Relaxed structures: HfRh6Ge3P

In HfRh6Ge3P, one Ge atom in 9 was replaced by Ga, As or Sn. All runs used one cell of 33 atoms, in which the atoms and the lattice relaxed.

Ga substituting for Ge in HfRh6Ge3P (P-6m2), 1 in 9, relaxed in r2SCAN:
33
Lattice="-3.5071 6.0957 3.7559 -3.5254 -6.1061 3.7557 7.0326 0.0106 3.7559" pbc="T T T"
Rh -1.466 -3.221 3.751
P -3.517 -2.045 3.758
P 3.507 -2.025 3.756
Hf 0.016 -0.009 3.756
Rh -3.503 0.325 3.758
Rh 3.502 0.324 3.775
Rh -2.033 2.871 3.753
Rh 2.056 2.88 3.761
Ge -1.453 -4.925 5.623
Ga 1.401 -4.88 5.634
Rh -3.507 -3.685 5.64
Rh 3.518 -3.671 5.632
Ge 0.013 -2.385 5.644
Rh -4.942 -1.217 5.634
Rh -2.088 -1.226 5.628
Rh 2.105 -1.227 5.648
Rh 4.943 -1.204 5.637
Ge -4.975 1.179 5.626
Ge -2.043 1.179 5.631
Ge 4.99 1.191 5.636
Rh 0.007 2.417 5.631
Ge -3.499 3.743 5.616
Ge 3.524 3.73 5.641
Rh -1.392 4.887 5.619
Rh 1.431 4.884 5.636
Ge 2.042 1.169 5.652
Hf 3.443 -6.033 7.457
Rh 1.478 -3.22 7.535
P -3.512 -2.038 7.509
Rh -3.504 0.32 7.488
Rh -2.037 2.9 7.492
Rh 2.052 2.886 7.512
Hf -0.086 0.024 7.566

Ga substituting for Ge in HfRh6Ge3P (P-6m2), 1 in 9, relaxed in PBEsol:
33
Lattice="-3.4899 6.0678 3.7401 -3.5098 -6.0792 3.74 6.9998 0.0116 3.7401" pbc="T T T"
Rh -1.459 -3.202 3.735
Rh 1.458 -3.177 3.724
P -3.502 -2.037 3.74
P 3.492 -2.016 3.74
Hf 0.017 -0.01 3.74
Rh -3.487 0.325 3.743
Rh -2.024 2.858 3.737
Rh 2.044 2.865 3.745
Rh 3.481 0.326 3.756
Ge -1.443 -4.896 5.602
Ga 1.416 -4.87 5.61
Rh -3.494 -3.658 5.611
Rh 3.501 -3.632 5.608
Ge 0.009 -2.382 5.619
Rh -4.911 -1.217 5.61
Rh -2.089 -1.224 5.61
Rh 2.094 -1.218 5.627
Rh 4.91 -1.199 5.608
Ge -4.955 1.175 5.603
Ge -2.037 1.174 5.613
Ge 2.038 1.173 5.625
Ge 4.964 1.188 5.607
Rh 0.004 2.416 5.612
Ge -3.486 3.716 5.595
Ge 3.505 3.715 5.617
Rh -1.388 4.864 5.594
Rh 1.407 4.852 5.612
Hf 3.459 -6.027 7.447
Rh 1.461 -3.199 7.501
P -3.497 -2.028 7.48
Hf -0.051 0.006 7.513
Rh -3.499 0.323 7.46
Rh 2.046 2.872 7.48

As substituting for Ge in HfRh6Ge3P (P-6m2), 1 in 9, relaxed in r2SCAN:
33
Lattice="-3.533 6.1004 3.758 -3.5158 -6.0896 3.7566 7.0496 -0.0095 3.758" pbc="T T T"
Rh 3.528 0.339 3.746
Rh -1.479 -3.21 3.763
Rh 1.471 -3.224 3.769
Hf -0.019 0.012 3.758
Rh -2.057 2.892 3.763
P -0.012 4.061 3.761
Hf -3.458 6.043 3.807
Ge -1.487 -4.902 5.649
As 1.537 -4.947 5.636
Rh -3.533 -3.668 5.63
Rh 3.525 -3.681 5.64
Ge -0.014 -2.35 5.622
Rh -4.951 -1.201 5.636
Rh -2.106 -1.195 5.642
Rh 2.087 -1.192 5.614
Rh 4.947 -1.219 5.633
Ge -5.005 1.19 5.638
Ge -2.054 1.188 5.644
Ge 2.059 1.198 5.62
Ge 4.994 1.176 5.629
Rh -0.003 2.426 5.64
Ge 3.517 3.731 5.635
Rh 1.418 4.89 5.633
Ge -3.541 3.719 5.653
Rh -1.457 4.89 5.659
Rh -1.475 -3.203 7.508
Rh 1.466 -3.187 7.5
P 3.527 -2.028 7.512
Hf 0.088 -0.036 7.466
Rh -3.555 0.336 7.529
Rh 3.517 0.327 7.51
Rh 2.048 2.879 7.516
P 0.003 4.059 7.516

As substituting for Ge in HfRh6Ge3P (P-6m2), 1 in 9, relaxed in PBEsol:
33
Lattice="-3.5153 6.0694 3.7433 -3.4983 -6.0593 3.7427 7.0139 -0.0096 3.7433" pbc="T T T"
Rh -1.468 -3.197 3.748
Hf -0.015 0.009 3.743
Rh 3.515 0.336 3.732
Rh -2.049 2.876 3.747
P -0.011 4.04 3.744
Rh 1.467 -3.212 3.754
Hf -3.471 6.03 3.78
Ge -1.477 -4.881 5.624
As 1.511 -4.912 5.614
Rh 3.506 -3.66 5.618
Rh -3.512 -3.64 5.611
Ge -0.009 -2.34 5.605
Rh -4.916 -1.201 5.614
Rh -2.102 -1.197 5.618
Rh 2.092 -1.198 5.595
Rh 4.914 -1.22 5.614
Ge -4.975 1.183 5.617
Ge -2.046 1.183 5.616
Ge 2.047 1.187 5.602
Ge 4.967 1.171 5.613
Rh -0.002 2.424 5.615
Ge -3.52 3.703 5.628
Ge 3.502 3.708 5.612
Rh -1.432 4.857 5.634
Rh 1.408 4.863 5.611
Hf 0.057 -0.018 7.45
Rh -1.463 -3.189 7.481
Rh 1.464 -3.186 7.472
P 3.51 -2.019 7.485
Rh -3.523 0.336 7.5
Rh 3.499 0.327 7.482
Rh 2.036 2.864 7.486
P 0 4.04 7.486

Sn substituting for Ge in HfRh6Ge3P (P-6m2), 1 in 9, relaxed in r2SCAN:
33
Lattice="-3.507 6.142 3.7683 -3.5642 -6.1733 3.7655 7.0726 0.0339 3.7683" pbc="T T T"
Rh 1.46 -3.135 3.744
Rh -1.48 -3.2 3.772
P -3.545 -2.054 3.776
Hf 0.05 -0.028 3.767
Rh -3.514 0.306 3.769
Rh 3.446 0.305 3.791
Rh -2.022 2.892 3.766
Rh 2.032 2.883 3.762
P 0.008 4.099 3.759
Hf -3.343 6.035 3.925
Rh -3.562 -3.712 5.601
Ge -0.037 -2.408 5.644
Rh 5.006 -1.154 5.611
Ge -5.059 1.181 5.641
Ge 2.11 1.242 5.65
Ge 5.031 1.234 5.627
Rh 1.329 4.812 5.64
Rh -1.473 4.959 5.614
Sn 1.527 -4.996 5.65
Ge -1.496 -4.935 5.656
Rh 3.571 -3.522 5.663
Rh -4.999 -1.228 5.65
Rh -2.129 -1.231 5.699
Rh 2.043 -1.168 5.689
Ge -2.059 1.169 5.676
Rh -0.004 2.385 5.692
Ge -3.527 3.696 5.653
Ge 3.522 3.826 5.662
Hf 0.176 -0.087 7.378
Rh -3.635 0.318 7.5
Rh 2.109 2.901 7.536
P 0.056 4.086 7.536
Rh 1.416 -3.149 7.569

Sn substituting for Ge in HfRh6Ge3P (P-6m2), 1 in 9, relaxed in PBEsol:
33
Lattice="-3.4901 6.1105 3.7531 -3.5457 -6.1414 3.751 7.037 0.0327 3.7531" pbc="T T T"
Rh 1.448 -3.123 3.729
Rh -2.018 2.873 3.749
Rh 2.03 2.875 3.746
P 0.006 4.071 3.748
Rh -1.474 -3.194 3.759
P -3.522 -2.04 3.757
Hf 0.022 -0.012 3.752
Rh -3.496 0.312 3.755
Rh 3.429 0.309 3.776
Hf -3.321 6.01 3.874
Sn 1.513 -4.967 5.628
Ge -1.493 -4.918 5.635
Rh -3.545 -3.683 5.588
Rh 3.555 -3.516 5.638
Ge -0.032 -2.389 5.621
Rh -4.961 -1.229 5.628
Rh 4.96 -1.157 5.596
Ge -5.017 1.177 5.618
Ge 2.087 1.231 5.629
Ge 5.001 1.227 5.596
Ge -3.512 3.689 5.628
Ge 3.509 3.79 5.64
Rh 1.333 4.791 5.62
Rh -1.447 4.919 5.594
Rh -2.127 -1.229 5.667
Rh 2.055 -1.173 5.664
Ge -2.052 1.168 5.662
Rh -0.007 2.395 5.662
Hf 0.172 -0.095 7.384
Rh 1.416 -3.131 7.536
Rh -3.616 0.31 7.473
Rh 2.095 2.887 7.505
P 0.046 4.07 7.505
